Relaxed crystal structures

LaAlO3 (Imma), relaxed in PBE:
{"group": "Imma", "cell": {"a": 5.399, "b": 7.626, "c": 5.42}, "sites": [["La", "4e", 0, 0.25, 0.5018], ["Al", "4a", 0, 0, 0], ["O", "4e", 0, 0.25, 0.0466], ["O", "8g", 0.25, -0.0241, 0.25]]}

La3Ti4O12 (Pm), relaxed in PBE:
{"group": "Pm", "cell": {"a": 5.533, "b": 7.845, "c": 5.529, "beta": 89.67}, "sites": [["La", "1a", 0.015, 0, 0.997], ["La", "1a", 0.5084, 0, 0.4985], ["La", "1b", 0.4686, 0.5, 0.4931], ["Ti", "2c", -0.0088, 0.2591, 0.4994], ["Ti", "2c", 0.4977, 0.2582, 0.0012], ["O", "1a", 0.487, 0, 0.057], ["O", "1a", 0.9867, 0, 0.4383], ["O", "1b", -0.0004, 0.5, 0.548], ["O", "1b", 0.503, 0.5, 0.9431], ["O", "2c", 0.267, 0.2163, 0.7321], ["O", "2c", 0.7604, 0.2049, 0.7697], ["O", "2c", 0.7109, 0.271, 0.287], ["O", "2c", 0.2353, 0.2669, 0.2452]]}

LaAlO3 (I4/mcm), relaxed in PBE:
{"group": "I4/mcm", "cell": {"a": 5.39, "c": 7.674}, "sites": [["La", "4b", 0, 0.5, 0.25], ["Al", "4c", 0, 0, 0], ["O", "4a", 0, 0, 0.25], ["O", "8h", 0.2823, 0.7823, 0]]}

LaTiO3 (Pnma), no spin, relaxed in PBE:
{"group": "Pnma", "cell": {"a": 5.659, "b": 7.923, "c": 5.573}, "sites": [["La", "4c", 0.0446, 0.25, 0.9935], ["Ti", "4b", 0, 0, 0.5], ["O", "4c", 0.4882, 0.25, 0.0658], ["O", "8d", 0.2884, 0.0355, 0.7097]]}

LaTiO3 (R-3c), relaxed in PBE:
{"group": "R-3c", "cell": {"a": 5.639, "c": 13.552}, "sites": [["La", "6a", 0, 0, 0.25], ["Ti", "6b", 0, 0, 0], ["O", "18e", 0.5621, 0, 0.25]]}

La3V4O12 (Pmm2), relaxed in PBE:
{"group": "Pmm2", "cell": {"a": 5.422, "b": 7.715, "c": 5.433}, "sites": [["La", "1a", 0, 0, 0.998], ["La", "1c", 0.5, 0, 0.4956], ["La", "1d", 0.5, 0.5, 0.4921], ["V", "2g", 0, 0.2616, 0.4986], ["V", "2h", 0.5, 0.2613, 0.0006], ["O", "1c", 0.5, 0, 0.0359], ["O", "1a", 0, 0, 0.46], ["O", "1b", 0, 0.5, 0.5279], ["O", "1d", 0.5, 0.5, 0.9724], ["O", "4i", 0.2547, 0.226, 0.7456], ["O", "4i", 0.257, 0.2611, 0.2577]]}

La3V4O12 (Pmmm), relaxed in PBE:
{"group": "Pmmm", "cell": {"a": 3.913, "b": 7.641, "c": 7.65}, "sites": [["La", "1a", 0, 0, 0], ["La", "1c", 0, 0, 0.5], ["La", "1e", 0, 0.5, 0], ["V", "4v", 0.5, 0.2585, 0.2613], ["O", "2o", 0.5, 0.2247, 0], ["O", "2p", 0.5, 0.2661, 0.5], ["O", "2s", 0.5, 0, 0.2775], ["O", "2t", 0.5, 0.5, 0.2159], ["O", "4u", 0, 0.2398, 0.2408]]}

La3V4O12 (Pmmm), no spin, relaxed in PBE:
{"group": "Pmmm", "cell": {"a": 3.853, "b": 7.665, "c": 7.678}, "sites": [["La", "1a", 0, 0, 0], ["La", "1c", 0, 0, 0.5], ["La", "1e", 0, 0.5, 0], ["V", "4v", 0.5, 0.2582, 0.2606], ["O", "2o", 0.5, 0.2319, 0], ["O", "2p", 0.5, 0.2582, 0.5], ["O", "2s", 0.5, 0, 0.2679], ["O", "2t", 0.5, 0.5, 0.2255], ["O", "4u", 0, 0.2429, 0.2438]]}

La3Cr4O12 (Pmmm), relaxed in PBE:
{"group": "Pmmm", "cell": {"a": 3.891, "b": 7.698, "c": 7.499}, "sites": [["La", "1a", 0, 0, 0], ["La", "1c", 0, 0, 0.5], ["La", "1e", 0, 0.5, 0], ["Cr", "4v", 0.5, 0.2594, 0.2596], ["O", "2o", 0.5, 0.2242, 0], ["O", "2p", 0.5, 0.2663, 0.5], ["O", "2s", 0.5, 0, 0.2775], ["O", "2t", 0.5, 0.5, 0.2104], ["O", "4u", 0, 0.2395, 0.2406]]}
